Relaxed crystal structures

La3Mn2N6 (I4/mmm), relaxed in r2SCAN:
{"group": "I4/mmm", "cell": {"a": 3.858, "c": 20.177}, "sites": [["La", "2a", 0, 0, 0], ["La", "4e", 0, 0, 0.1798], ["Mn", "4e", 0, 0, 0.6049], ["N", "8g", 0, 0.5, 0.0868], ["N", "4e", 0, 0, 0.6946]]}

SrMnN2 (I-42d), relaxed in r2SCAN:
{"group": "I-42d", "cell": {"a": 5.669, "c": 7.033}, "sites": [["Sr", "4a", 0, 0, 0], ["Mn", "4b", 0, 0, 0.5], ["N", "8d", 0.3559, 0.25, 0.125]]}

SrMnN2 (P21/c), relaxed in r2SCAN:
{"group": "P2_1/c", "cell": {"a": 5.983, "b": 8.046, "c": 5.423, "beta": 115.52}, "sites": [["Sr", "4e", 0.1715, 0.0941, 0.3381], ["Mn", "4e", 0.4113, 0.6365, 0.4064], ["N", "4e", 0.2614, 0.0686, 0.9044], ["N", "4e", 0.3401, 0.6864, 0.0552]]}

Li3MnN2 (Ibam), relaxed in r2SCAN:
{"group": "Ibam", "cell": {"a": 4.81, "b": 9.525, "c": 4.822}, "sites": [["Mn", "4a", 0, 0, 0.25], ["Li", "4b", 0.5, 0, 0.25], ["Li", "8g", 0, 0.2595, 0.25], ["N", "8j", 0.2205, 0.1131, 0]]}

Li5Fe2N4 (I222), relaxed in r2SCAN:
{"group": "I222", "cell": {"a": 4.754, "b": 9.302, "c": 4.763}, "sites": [["Fe", "2a", 0, 0, 0], ["Fe", "2c", 0, 0, 0.5], ["Li", "2d", 0, 0.5, 0], ["Li", "4g", 0, 0.2602, 0], ["Li", "4h", 0.5, 0.2091, 0], ["N", "8k", 0.2016, 0.1204, 0.2664]]}

MnFe3N4 (P-43m), relaxed in r2SCAN:
{"group": "P-43m", "cell": {"a": 4.43}, "sites": [["Mn", "1a", 0, 0, 0], ["Fe", "3c", 0, 0.5, 0.5], ["N", "4e", 0.2496, 0.2496, 0.2496]]}

CoFe3N4 (P-43m), relaxed in r2SCAN:
{"group": "P-43m", "cell": {"a": 4.397}, "sites": [["Co", "1a", 0, 0, 0], ["Fe", "3c", 0, 0.5, 0.5], ["N", "4e", 0.2499, 0.2499, 0.2499]]}

MnFe5Ga2N8 (P-42m), relaxed in r2SCAN:
{"group": "P-42m", "cell": {"a": 4.469, "c": 8.901}, "sites": [["Mn", "1a", 0, 0, 0], ["Fe", "1d", 0.5, 0.5, 0], ["Fe", "4m", 0, 0.5, 0.2453], ["Ga", "1c", 0, 0, 0.5], ["Ga", "1b", 0.5, 0.5, 0.5], ["N", "4n", 0.2478, 0.2478, 0.1236], ["N", "4n", 0.2502, 0.2502, 0.6271]]}

MnFe4N5 (I-4), relaxed in PBEsol:
{"group": "I-4", "cell": {"a": 6.622, "c": 4.165}, "sites": [["Mn", "2a", 0, 0, 0], ["Fe", "8g", 0.1971, 0.4054, -0.0063], ["N", "2c", 0, 0.5, 0.25], ["N", "8g", 0.1972, 0.8948, 0.2469]]}

MnFe4N5 (I-4m2), relaxed in PBEsol:
{"group": "I-4m2", "cell": {"a": 2.945, "c": 21.064}, "sites": [["Mn", "2a", 0, 0, 0], ["Fe", "4e", 0, 0, 0.1997], ["Fe", "4e", 0, 0, 0.3991], ["N", "2c", 0, 0.5, 0.25], ["N", "4f", 0, 0.5, 0.0502], ["N", "4f", 0, 0.5, 0.6503]]}

MnFe4N5 (Imm2), relaxed in r2SCAN:
{"group": "Imm2", "cell": {"a": 3.102, "b": 15.596, "c": 4.498}, "sites": [["Mn", "2a", 0, 0, 0], ["Fe", "4d", 0, 0.2, 0.0026], ["Fe", "4d", 0, 0.3996, 0.0022], ["N", "4d", 0, 0.1012, 0.2479], ["N", "4d", 0, 0.2993, 0.2516], ["N", "2b", 0, 0.5, 0.2593]]}

MnFe4N5 (I-4m2), relaxed in r2SCAN:
{"group": "I-4m2", "cell": {"a": 3.123, "c": 22.303}, "sites": [["Mn", "2a", 0, 0, 0], ["Fe", "4e", 0, 0, 0.1998], ["Fe", "4e", 0, 0, 0.4005], ["N", "2c", 0, 0.5, 0.25], ["N", "4f", 0, 0.5, 0.0475], ["N", "4f", 0, 0.5, 0.6497]]}

MnFe4N5 (I4/m), relaxed in r2SCAN:
{"group": "I4/m", "cell": {"a": 6.696, "c": 4.066}, "sites": [["Mn", "2a", 0, 0, 0], ["Fe", "8h", 0.2056, 0.3989, 0], ["N", "2b", 0, 0, 0.5], ["N", "8h", 0.2903, 0.0871, 0]]}

MnFe4N5 (R3m), relaxed in r2SCAN:
{"group": "R3m", "cell": {"a": 3.133, "c": 38.398}, "sites": [["Mn", "3a", 0, 0, 0], ["Fe", "3a", 0, 0, 0.1994], ["Fe", "3a", 0, 0, 0.3993], ["Fe", "3a", 0, 0, 0.5995], ["Fe", "3a", 0, 0, 0.7993], ["N", "3a", 0, 0, 0.0499], ["N", "3a", 0, 0, 0.2492], ["N", "3a", 0, 0, 0.4493], ["N", "3a", 0, 0, 0.6497], ["N", "3a", 0, 0, 0.8494]]}
